Relaxed structures: Pa-3 PtAs2(100) on P4/nmm BiOBr(001)

2 cells of PtAs2(100) on 5 of BiOBr(001), with [01-1] along [120]; the film is strained by +3.5% and +3.5% in the plane and −1.5% along its normal. The learned potential PET-MAD placed the film on the substrate, for up to three pairs of terminations. DFT then relaxed up to 6 Å on each side of the interface, with the rest of the substrate held and the rest of the film rigid, and the same atoms of each slab alone.

The interface (64 As, 30 Bi, 30 Br, 30 O and 32 Pt atoms), relaxed in r2SCAN+rVV10:
186
Lattice="3.9257 7.8514 0 -7.8514 3.9257 0 0 0 60.48" pbc="T T F"
Br -5.892 3.93 7.094
Br -1.967 3.93 7.094
Br 1.959 3.93 7.094
Br -1.967 7.856 7.094
Br 1.959 7.856 7.094
Bi -0.006 1.962 8.687
Bi -3.932 5.888 8.687
Bi -0.006 5.888 8.687
Bi -3.932 9.814 8.687
Bi -0.006 9.814 8.687
O -0.003 0.003 9.928
O -1.966 1.964 9.928
O -3.929 3.929 9.928
O -0.003 3.929 9.928
O -5.891 5.89 9.928
O -1.966 5.89 9.928
O 1.96 5.89 9.928
O -3.928 7.854 9.928
O -0.003 7.854 9.928
O -1.966 9.815 9.928
Bi -5.891 3.929 11.174
Bi -1.965 3.929 11.174
Bi 1.96 3.929 11.174
Bi -1.966 7.854 11.174
Bi 1.96 7.854 11.174
Br -3.926 1.963 12.715
Br 0 1.963 12.715
Br -3.926 5.889 12.715
Br 0 5.889 12.715
Br -3.926 9.814 12.715
Br -5.889 3.926 15.268
Br -1.963 3.926 15.268
Br 1.963 3.926 15.268
Br -1.963 7.851 15.268
Br 1.963 7.851 15.268
Bi -3.926 1.963 16.816
Bi 0 1.963 16.816
Bi -3.926 5.889 16.816
Bi 0 5.889 16.816
Bi -3.926 9.814 16.816
O 0 0 18.064
O -1.963 1.963 18.064
O -3.926 3.926 18.064
O 0 3.926 18.064
O -5.889 5.889 18.064
O -1.963 5.889 18.064
O 1.963 5.889 18.064
O -3.926 7.851 18.064
O 0 7.851 18.064
O -1.963 9.814 18.064
Bi -5.889 3.926 19.313
Bi -1.963 3.926 19.313
Bi 1.963 3.926 19.313
Bi -1.963 7.851 19.313
Bi 1.963 7.851 19.313
Br -3.926 1.963 20.861
Br 0 1.963 20.861
Br -3.926 5.889 20.861
Br 0 5.889 20.861
Br -3.926 9.814 20.861
Br -5.889 3.926 23.414
Br -1.963 3.926 23.414
Br 1.963 3.926 23.414
Br -1.963 7.851 23.414
Br 1.963 7.851 23.414
Bi -3.927 1.971 24.961
Bi -0.013 1.973 24.956
Bi -3.933 5.893 24.952
Bi 0.005 5.882 24.956
Bi -3.923 9.816 24.955
O -0.007 0.005 26.188
O -1.959 1.978 26.197
O -3.92 3.943 26.199
O 0.002 3.927 26.212
O -5.89 5.895 26.201
O -1.964 5.891 26.203
O 1.956 5.887 26.2
O -3.932 7.845 26.204
O -0.006 7.848 26.187
O -1.972 9.816 26.189
Bi -5.898 3.941 27.431
Bi 1.959 3.927 27.448
Bi -1.958 7.841 27.423
Bi 1.959 7.85 27.435
Bi -1.974 3.938 27.454
Br -3.947 1.995 28.911
Br -3.969 9.824 28.945
Br 0.006 1.918 29.016
Br -3.902 5.867 29.034
Br 0.025 5.956 29.041
As -1.568 3.802 31.841
As -6.014 7.398 31.871
As -0.096 9.376 32.131
As -3.467 9.705 32.148
Pt -1.623 1.43 32.605
Pt -5.544 3.396 32.627
Pt 0.29 5.267 32.631
Pt -3.653 7.304 32.669
As -3.574 4.809 33
As -7.029 5.397 32.962
As 2.271 6.788 32.992
As -1.179 7.281 33.023
As -2.971 1.784 34.712
As -0.486 4.277 34.731
As -2.491 10.118 34.725
As -4.9 7.644 34.755
Pt 0.974 2.256 35.362
Pt -2.961 4.261 35.375
Pt 2.917 6.224 35.39
Pt -0.992 8.135 35.403
As -1.082 0.834 36.018
As -5.466 4.165 36.015
As 0.435 6.147 36.047
As -3.031 6.704 36.05
As 1.37 3.18 37.673
As -2.085 3.765 37.67
As -0.593 9.069 37.673
As -4.048 9.654 37.67
Pt -2.025 1.274 38.341
Pt -5.949 3.239 38.34
Pt -0.061 5.201 38.34
Pt -3.988 7.163 38.341
As 0.47 1.333 39.005
As -3.927 4.672 39.006
As 1.962 6.635 39.006
As -1.493 7.221 39.005
As -2.948 1.731 40.623
As -0.515 4.274 40.624
As -4.911 7.619 40.623
As -2.478 10.162 40.624
Pt 0.916 2.255 41.291
Pt -3.008 4.219 41.291
Pt 2.881 6.182 41.291
Pt -1.046 8.143 41.291
As -1.108 0.823 41.962
As -5.503 4.158 41.957
As 0.385 6.121 41.957
As -3.07 6.711 41.962
As 1.37 3.18 43.578
As -2.085 3.765 43.575
As -0.593 9.069 43.578
As -4.048 9.654 43.575
Pt -2.025 1.274 44.245
Pt -5.949 3.239 44.244
Pt -0.061 5.201 44.244
Pt -3.988 7.163 44.245
As 0.47 1.333 44.91
As -3.927 4.672 44.91
As 1.962 6.635 44.91
As -1.493 7.221 44.91
As -2.948 1.731 46.528
As -0.515 4.274 46.528
As -4.911 7.619 46.528
As -2.478 10.162 46.528
Pt 0.916 2.255 47.196
Pt -3.008 4.219 47.196
Pt 2.881 6.182 47.196
Pt -1.046 8.143 47.196
As -1.108 0.823 47.866
As -5.503 4.158 47.861
As 0.385 6.121 47.861
As -3.07 6.711 47.866
As 1.387 3.204 49.487
As -2.068 3.75 49.487
As -0.576 9.092 49.487
As -4.031 9.638 49.487
Pt -2.034 1.292 50.149
Pt -5.953 3.227 50.147
Pt -0.065 5.19 50.147
Pt -3.997 7.18 50.149
As 0.455 1.318 50.726
As -3.948 4.699 50.725
As 1.941 6.662 50.725
As -1.508 7.206 50.726
As -2.912 1.784 52.549
As -0.472 4.275 52.549
As -4.875 7.673 52.549
As -2.435 10.163 52.549
Pt 0.989 2.209 52.929
Pt -2.985 4.313 52.929
Pt 2.903 6.276 52.929
Pt -0.974 8.098 52.929
As -0.908 0.789 53.62
As -5.353 4.309 53.62
As 0.535 6.272 53.62
As -2.871 6.678 53.62

The strained slab of Pa-3 PtAs2(100) alone (64 As and 32 Pt atoms), relaxed in r2SCAN+rVV10:
96
Lattice="3.9257 7.8514 0 -7.8514 3.9257 0 0 0 35.84" pbc="T T F"
As -1.523 3.861 7.061
As -5.986 7.433 7.061
As -0.097 9.396 7.061
As -3.486 9.749 7.061
Pt -1.659 1.494 7.801
Pt -5.551 3.357 7.801
Pt 0.338 5.32 7.801
Pt -3.622 7.383 7.801
As -3.552 4.855 8.146
As -7.012 5.421 8.147
As 2.337 6.818 8.146
As -1.123 7.384 8.147
As -2.808 1.843 9.901
As -0.372 4.349 9.899
As -4.771 7.731 9.901
As -2.335 10.238 9.899
Pt 1.098 2.338 10.526
Pt -2.837 4.335 10.524
Pt 3.051 6.298 10.524
Pt -0.865 8.227 10.526
As -0.932 0.904 11.189
As -5.322 4.263 11.186
As 0.566 6.226 11.186
As -2.895 6.792 11.189
As 1.52 3.267 12.825
As -1.934 3.852 12.822
As -0.442 9.155 12.825
As -3.897 9.741 12.822
Pt -1.874 1.361 13.493
Pt -5.798 3.325 13.492
Pt 0.09 5.288 13.492
Pt -3.837 7.25 13.493
As 0.621 1.42 14.157
As -3.776 4.758 14.158
As 2.113 6.721 14.158
As -1.342 7.308 14.157
As -2.797 1.817 15.776
As -0.364 4.361 15.776
As -4.76 7.706 15.776
As -2.327 10.249 15.776
Pt 1.067 2.342 16.444
Pt -2.857 4.306 16.443
Pt 3.032 6.269 16.443
Pt -0.896 8.23 16.444
As -0.957 0.91 17.114
As -5.353 4.245 17.109
As 0.536 6.208 17.109
As -2.92 6.798 17.114
As 1.52 3.267 18.73
As -1.934 3.852 18.727
As -0.442 9.155 18.73
As -3.897 9.741 18.727
Pt -1.874 1.361 19.398
Pt -5.798 3.325 19.397
Pt 0.09 5.288 19.397
Pt -3.837 7.25 19.398
As 0.621 1.42 20.062
As -3.776 4.758 20.063
As 2.113 6.721 20.063
As -1.342 7.308 20.062
As -2.797 1.817 21.68
As -0.364 4.361 21.681
As -4.76 7.706 21.68
As -2.327 10.249 21.681
Pt 1.067 2.342 22.348
Pt -2.857 4.306 22.348
Pt 3.032 6.269 22.348
Pt -0.896 8.23 22.348
As -0.957 0.91 23.018
As -5.353 4.245 23.014
As 0.536 6.208 23.014
As -2.92 6.798 23.018
As 1.538 3.291 24.64
As -1.917 3.836 24.639
As -0.425 9.179 24.64
As -3.88 9.725 24.639
Pt -1.883 1.379 25.301
Pt -5.802 3.314 25.3
Pt 0.086 5.277 25.3
Pt -3.846 7.267 25.301
As 0.606 1.405 25.879
As -3.797 4.786 25.877
As 2.092 6.749 25.877
As -1.357 7.293 25.879
As -2.761 1.871 27.702
As -0.322 4.362 27.701
As -4.724 7.759 27.702
As -2.284 10.25 27.701
Pt 1.14 2.296 28.081
Pt -2.834 4.4 28.081
Pt 3.054 6.362 28.081
Pt -0.823 8.185 28.081
As -0.757 0.876 28.772
As -5.202 4.396 28.773
As 0.686 6.359 28.773
As -2.72 6.765 28.772
